Relaxed structures: R-3m NaScO2(0001) on Fd-3m Si(110)

10 cells of NaScO2(0001) on 4 of Si(110), with [1-100] along [001]; the film is strained by −0.6% and −2.6% in the plane and +0.8% along its normal. The learned potential PET-MAD placed the film on the substrate, for up to three pairs of terminations. DFT then relaxed up to 6 Å on each side of the interface, with the rest of the substrate held and the rest of the film rigid, and the same atoms of each slab alone.

The interface (8 H, 40 Na, 80 O, 40 Sc and 96 Si atoms), relaxed in r2SCAN+rVV10:
264
Lattice="0 5.431 0 -15.3612 0 0 0 0 60.48" pbc="T T F"
H -15.353 2.223 7.321
H -11.513 2.223 7.321
H -7.673 2.223 7.321
H -3.832 2.223 7.321
H -13.43 4.58 7.321
H -9.589 4.58 7.321
H -5.749 4.58 7.321
H -1.909 4.58 7.321
Si -13.434 0.02 8.537
Si -9.593 0.02 8.537
Si -5.753 0.02 8.537
Si -1.913 0.02 8.537
Si -15.353 1.355 8.538
Si -11.513 1.355 8.538
Si -7.672 1.355 8.538
Si -3.832 1.355 8.538
Si -15.355 2.723 10.437
Si -11.515 2.723 10.437
Si -7.675 2.723 10.437
Si -3.834 2.723 10.437
Si -13.434 4.077 10.436
Si -9.594 4.077 10.436
Si -5.754 4.077 10.436
Si -1.913 4.077 10.436
Si -15.357 1.359 12.35
Si -11.517 1.359 12.35
Si -7.677 1.359 12.35
Si -3.836 1.359 12.35
Si -13.439 0.004 12.351
Si -9.598 0.004 12.351
Si -5.758 0.004 12.351
Si -1.918 0.004 12.351
Si -11.521 2.716 14.264
Si -7.681 2.716 14.264
Si -3.84 2.716 14.264
Si 0 2.716 14.264
Si -13.441 4.073 14.264
Si -9.601 4.073 14.264
Si -5.76 4.073 14.264
Si -1.92 4.073 14.264
Si -13.441 0 16.184
Si -9.601 0 16.184
Si -5.76 0 16.184
Si -1.92 0 16.184
Si -11.521 1.358 16.184
Si -7.681 1.358 16.184
Si -3.84 1.358 16.184
Si 0 1.358 16.184
Si -11.521 2.716 18.105
Si -7.681 2.716 18.105
Si -3.84 2.716 18.105
Si 0 2.716 18.105
Si -13.441 4.073 18.105
Si -9.601 4.073 18.105
Si -5.76 4.073 18.105
Si -1.92 4.073 18.105
Si -13.441 0 20.025
Si -9.601 0 20.025
Si -5.76 0 20.025
Si -1.92 0 20.025
Si -11.521 1.358 20.025
Si -7.681 1.358 20.025
Si -3.84 1.358 20.025
Si 0 1.358 20.025
Si -11.521 2.716 21.945
Si -7.681 2.716 21.945
Si -3.84 2.716 21.945
Si 0 2.716 21.945
Si -13.441 4.073 21.945
Si -9.601 4.073 21.945
Si -5.76 4.073 21.945
Si -1.92 4.073 21.945
Si -13.441 0 23.865
Si -9.601 0 23.865
Si -5.76 0 23.865
Si -1.92 0 23.865
Si -11.521 1.358 23.865
Si -7.681 1.358 23.865
Si -3.84 1.358 23.865
Si 0 1.358 23.865
Si -11.523 2.721 25.784
Si -7.681 2.719 25.782
Si -3.842 2.718 25.781
Si -0.003 2.72 25.782
Si -13.444 4.083 25.802
Si -9.601 4.083 25.802
Si -5.761 4.081 25.801
Si -1.923 4.082 25.801
Si -11.523 1.318 27.701
Si -7.675 1.32 27.702
Si -3.842 1.321 27.701
Si -0.009 1.32 27.702
Si -13.446 5.394 27.758
Si -9.6 5.394 27.758
Si -5.759 5.385 27.762
Si -1.925 5.385 27.762
Si -7.665 3.125 29.149
Si -3.843 3.129 29.148
Si -0.021 3.124 29.149
Si -11.524 3.118 29.151
Si -13.456 4.212 29.841
Si -9.592 4.211 29.841
Si -5.75 4.23 29.873
Si -1.936 4.23 29.873
Na -6.93 0.627 32.001
Na -3.841 0.577 31.971
Na -0.751 0.627 32
Na -13.048 0.69 32.034
Na -9.994 0.691 32.034
O -14.592 1.571 33.397
O -11.521 1.581 33.407
O -8.449 1.571 33.397
O -5.377 1.556 33.379
O -2.304 1.556 33.378
O -13.053 4.382 33.492
O -9.988 4.382 33.492
O -6.919 4.37 33.482
O -3.84 4.362 33.475
O -0.762 4.37 33.482
Sc -6.908 2.546 34.44
Sc -3.84 2.538 34.425
Sc -0.772 2.546 34.439
Sc -13.059 2.558 34.46
Sc -9.982 2.558 34.46
Sc -14.595 5.234 34.582
Sc -11.521 5.239 34.59
Sc -8.447 5.234 34.582
Sc -5.375 5.226 34.569
Sc -2.305 5.226 34.569
O -14.598 3.411 35.639
O -11.521 3.416 35.646
O -8.444 3.411 35.639
O -5.374 3.403 35.626
O -2.307 3.403 35.626
O -13.06 0.747 35.682
O -9.982 0.747 35.682
O -6.908 0.74 35.672
O -3.84 0.735 35.666
O -0.773 0.74 35.672
Na -14.598 1.637 37.22
Na -11.521 1.638 37.224
Na -8.444 1.637 37.22
Na -5.373 1.634 37.214
Na -2.307 1.634 37.213
Na -13.059 4.326 37.237
Na -9.982 4.326 37.237
Na -6.908 4.322 37.23
Na -3.84 4.32 37.225
Na -0.772 4.322 37.23
O -13.057 2.525 38.816
O -9.985 2.525 38.816
O -6.912 2.525 38.816
O -3.84 2.525 38.816
O -0.768 2.525 38.816
O -14.593 5.241 38.816
O -11.521 5.241 38.816
O -8.449 5.241 38.816
O -5.376 5.241 38.816
O -2.304 5.241 38.816
Sc -13.057 0.718 39.942
Sc -9.985 0.718 39.942
Sc -6.912 0.718 39.942
Sc -3.84 0.718 39.942
Sc -0.768 0.718 39.942
Sc -14.593 3.433 39.942
Sc -11.521 3.433 39.942
Sc -8.449 3.433 39.942
Sc -5.376 3.433 39.942
Sc -2.304 3.433 39.942
O -14.593 1.625 41.068
O -11.521 1.625 41.068
O -8.449 1.625 41.068
O -5.376 1.625 41.068
O -2.304 1.625 41.068
O -13.057 4.341 41.068
O -9.985 4.341 41.068
O -6.912 4.341 41.068
O -3.84 4.341 41.068
O -0.768 4.341 41.068
Na -13.057 2.528 42.639
Na -9.985 2.528 42.639
Na -6.912 2.528 42.639
Na -3.84 2.528 42.639
Na -0.768 2.528 42.639
Na -14.593 5.243 42.639
Na -11.521 5.243 42.639
Na -8.448 5.243 42.639
Na -5.376 5.243 42.639
Na -2.304 5.243 42.639
O -13.057 0.715 44.21
O -9.985 0.715 44.21
O -6.912 0.715 44.21
O -3.84 0.715 44.21
O -0.768 0.715 44.21
O -14.593 3.431 44.21
O -11.521 3.431 44.21
O -8.449 3.431 44.21
O -5.376 3.431 44.21
O -2.304 3.431 44.21
Sc -14.593 1.623 45.336
Sc -11.521 1.623 45.336
Sc -8.449 1.623 45.336
Sc -5.376 1.623 45.336
Sc -2.304 1.623 45.336
Sc -13.057 4.338 45.336
Sc -9.985 4.338 45.336
Sc -6.912 4.338 45.336
Sc -3.84 4.338 45.336
Sc -0.768 4.338 45.336
O -13.057 2.531 46.462
O -9.985 2.531 46.462
O -6.912 2.531 46.462
O -3.84 2.531 46.462
O -0.768 2.531 46.462
O -14.593 5.246 46.462
O -11.521 5.246 46.462
O -8.449 5.246 46.462
O -5.376 5.246 46.462
O -2.304 5.246 46.462
Na -14.593 3.443 48.036
Na -11.521 3.443 48.036
Na -8.448 3.443 48.036
Na -5.376 3.443 48.036
Na -2.304 3.443 48.036
Na -13.056 0.707 48.052
Na -9.984 0.707 48.052
Na -6.912 0.707 48.052
Na -3.84 0.707 48.052
Na -0.767 0.707 48.052
O -14.593 1.603 49.579
O -11.521 1.603 49.579
O -8.448 1.603 49.579
O -5.376 1.603 49.579
O -2.304 1.603 49.579
O -13.055 4.362 49.606
O -9.983 4.362 49.606
O -6.911 4.362 49.606
O -3.839 4.362 49.606
O -0.766 4.362 49.606
Sc -13.057 2.548 50.656
Sc -9.984 2.548 50.656
Sc -6.912 2.548 50.656
Sc -3.84 2.548 50.656
Sc -0.768 2.548 50.656
Sc -14.593 5.224 50.788
Sc -11.521 5.224 50.788
Sc -8.448 5.224 50.788
Sc -5.376 5.224 50.788
Sc -2.304 5.224 50.788
O -14.592 3.408 51.769
O -11.52 3.408 51.769
O -8.447 3.408 51.769
O -5.375 3.408 51.769
O -2.303 3.408 51.769
O -13.054 0.774 51.857
O -9.982 0.774 51.857
O -6.91 0.774 51.857
O -3.838 0.774 51.857
O -0.765 0.774 51.857
Na -14.588 1.708 53.175
Na -11.516 1.708 53.175
Na -8.444 1.708 53.175
Na -5.372 1.708 53.175
Na -2.299 1.708 53.175

The strained slab of R-3m NaScO2(0001) alone (40 Na, 80 O and 40 Sc atoms), relaxed in r2SCAN+rVV10:
160
Lattice="0 5.431 0 -15.3612 0 0 0 0 34.56" pbc="T T F"
Na -13.056 0.604 6.751
Na -9.984 0.604 6.751
Na -6.912 0.604 6.75
Na -3.839 0.603 6.751
Na -0.767 0.603 6.751
O -14.592 1.539 8.015
O -11.52 1.539 8.015
O -8.448 1.539 8.015
O -5.376 1.539 8.015
O -2.303 1.539 8.015
O -13.056 4.338 8.113
O -9.984 4.338 8.113
O -6.912 4.338 8.113
O -3.839 4.338 8.113
O -0.767 4.338 8.113
Sc -13.056 2.524 9.1
Sc -9.984 2.524 9.1
Sc -6.912 2.524 9.1
Sc -3.84 2.524 9.1
Sc -0.767 2.524 9.1
Sc -14.592 5.196 9.242
Sc -11.52 5.196 9.242
Sc -8.448 5.196 9.241
Sc -5.376 5.196 9.241
Sc -2.303 5.196 9.242
O -13.056 0.713 10.309
O -9.984 0.713 10.309
O -6.912 0.713 10.309
O -3.84 0.713 10.309
O -0.767 0.713 10.309
O -14.592 3.378 10.276
O -11.52 3.378 10.276
O -8.448 3.378 10.276
O -5.375 3.378 10.276
O -2.303 3.378 10.276
Na -14.592 1.605 11.864
Na -11.52 1.605 11.864
Na -8.447 1.605 11.864
Na -5.375 1.605 11.864
Na -2.303 1.605 11.864
Na -13.056 4.295 11.884
Na -9.984 4.295 11.884
Na -6.912 4.295 11.884
Na -3.839 4.295 11.884
Na -0.767 4.295 11.884
O -13.056 2.497 13.457
O -9.984 2.497 13.457
O -6.911 2.497 13.457
O -3.839 2.497 13.457
O -0.767 2.497 13.457
O -14.592 5.212 13.457
O -11.52 5.212 13.457
O -8.447 5.212 13.457
O -5.375 5.212 13.457
O -2.303 5.212 13.457
Sc -13.056 0.689 14.583
Sc -9.984 0.689 14.583
Sc -6.911 0.689 14.583
Sc -3.839 0.689 14.583
Sc -0.767 0.689 14.583
Sc -14.592 3.404 14.583
Sc -11.52 3.404 14.583
Sc -8.447 3.404 14.583
Sc -5.375 3.404 14.583
Sc -2.303 3.404 14.583
O -14.592 1.597 15.709
O -11.52 1.597 15.709
O -8.447 1.597 15.709
O -5.375 1.597 15.709
O -2.303 1.597 15.709
O -13.056 4.312 15.709
O -9.984 4.312 15.709
O -6.911 4.312 15.709
O -3.839 4.312 15.709
O -0.767 4.312 15.709
Na -13.056 2.499 17.28
Na -9.983 2.499 17.28
Na -6.911 2.499 17.28
Na -3.839 2.499 17.28
Na -0.767 2.499 17.28
Na -14.592 5.215 17.28
Na -11.52 5.215 17.28
Na -8.447 5.215 17.28
Na -5.375 5.215 17.28
Na -2.303 5.215 17.28
O -13.056 0.686 18.852
O -9.984 0.686 18.852
O -6.911 0.686 18.852
O -3.839 0.686 18.852
O -0.767 0.686 18.852
O -14.592 3.402 18.852
O -11.52 3.402 18.852
O -8.447 3.402 18.852
O -5.375 3.402 18.852
O -2.303 3.402 18.852
Sc -14.592 1.594 19.977
Sc -11.52 1.594 19.977
Sc -8.447 1.594 19.977
Sc -5.375 1.594 19.977
Sc -2.303 1.594 19.977
Sc -13.056 4.309 19.977
Sc -9.984 4.309 19.977
Sc -6.911 4.309 19.977
Sc -3.839 4.309 19.977
Sc -0.767 4.309 19.977
O -13.056 2.502 21.103
O -9.984 2.502 21.103
O -6.911 2.502 21.103
O -3.839 2.502 21.103
O -0.767 2.502 21.103
O -14.592 5.217 21.103
O -11.52 5.217 21.103
O -8.447 5.217 21.103
O -5.375 5.217 21.103
O -2.303 5.217 21.103
Na -13.055 0.678 22.694
Na -9.983 0.678 22.694
Na -6.911 0.678 22.694
Na -3.839 0.678 22.694
Na -0.766 0.678 22.694
Na -14.592 3.414 22.677
Na -11.52 3.414 22.677
Na -8.447 3.414 22.677
Na -5.375 3.414 22.677
Na -2.303 3.414 22.677
O -14.592 1.574 24.221
O -11.52 1.574 24.221
O -8.447 1.574 24.221
O -5.375 1.574 24.221
O -2.303 1.574 24.221
O -13.054 4.333 24.248
O -9.982 4.333 24.248
O -6.91 4.333 24.248
O -3.838 4.333 24.248
O -0.765 4.333 24.248
Sc -13.056 2.519 25.297
Sc -9.983 2.519 25.297
Sc -6.911 2.519 25.297
Sc -3.839 2.519 25.297
Sc -0.766 2.519 25.297
Sc -14.592 5.195 25.43
Sc -11.52 5.195 25.43
Sc -8.447 5.195 25.43
Sc -5.375 5.195 25.43
Sc -2.303 5.195 25.43
O -14.591 3.379 26.41
O -11.519 3.379 26.41
O -8.446 3.379 26.41
O -5.374 3.379 26.41
O -2.302 3.379 26.41
O -13.053 0.745 26.498
O -9.981 0.745 26.498
O -6.909 0.745 26.498
O -3.837 0.745 26.498
O -0.764 0.745 26.498
Na -14.587 1.679 27.817
Na -11.515 1.679 27.817
Na -8.443 1.679 27.817
Na -5.37 1.679 27.817
Na -2.298 1.679 27.817
